Tl2PdF3I (Amm2)

This crystal was modelled from Cs2PdF3Br (Amm2; itself a constructed crystal) by replacing Br by I, then replacing Cs by Tl.

How was it computed?
HSE06: hybrid DFT (VASP), gave the structure
r2SCAN: meta-GGA DFT (VASP), relaxed for itself
SevenNet-l3i5: machine-learned potential, relaxed for itself
mBJ: DFT with a model potential (VASP), at the HSE06 geometry

Computing times, on virtual CPUs of a shared Intel Xeon server
Method | k-points | One run
HSE06 (VASP) | 4×3×3 | 6.7 min on 16 CPUs
r2SCAN (VASP) | 6×4×4 | 2.7 min on 2 CPUs
mBJ (VASP) | 6×4×4 | 4 min on 1 CPU
HSEsol (VASP) | 4×2×2 | 3 min on 8 CPUs
SevenNet-l3i5 | n/a | under 1 s on 1 CPU
One run is the wall time to compute the 7-atom cell from scratch, at fixed geometry with those k-points, plus any analysis of its bands, orbitals and charges, which differs between methods. Semilocal runs correct the energies, forces and stresses of HSE06 (VASP) for a coarse k-mesh, and a single run's time leaves them out.

Spin-orbit coupling is left out of the properties listed below, though the crystal holds I and Tl. The formation energy's elemental references include the I2 molecule. The HSE06 k-mesh is coarse, which can put its gap about 0.05 eV off.

What does the calculation predict?
Method | Band gap (eV) | Formation energy (eV/atom) | Volume per atom (Å³) | Bulk modulus (GPa)
HSE06 | 2.04 | −1.412 | 24.18 | n/a
r2SCAN | 0.87 | −1.472 | 22.74 | n/a
SevenNet-l3i5 | n/a | −1.334 | 23.59 | 16
mBJ | 1.81 | n/a | n/a | n/a

In HSE06 the gap is nearly direct; the valence edge is mainly I p.

What is known of its stability?
At 0 K, SevenNet-l3i5 finds it unstable, with imaginary vibration in a supercell of 56 atoms (down to 55i cm⁻¹).

Where are the atoms?
The crystal is orthorhombic, Amm2 (No. 38), with a = 3.997 Å, b = 10.401 Å, c = 8.143 Å. Its sites are F 2b (1/2, 0, 0.030), 4e (1/2, 0.1892, 0.274); I 2b (1/2, 0, 0.595); Pd 2b (1/2, 0, 0.281); Tl 4d (0, 0.2946, 0.487). Tl has 6 F at 2.86 to 3.08 Å; Pd has 3 F at 1.97 to 2.04 and 1 I at 2.55 Å.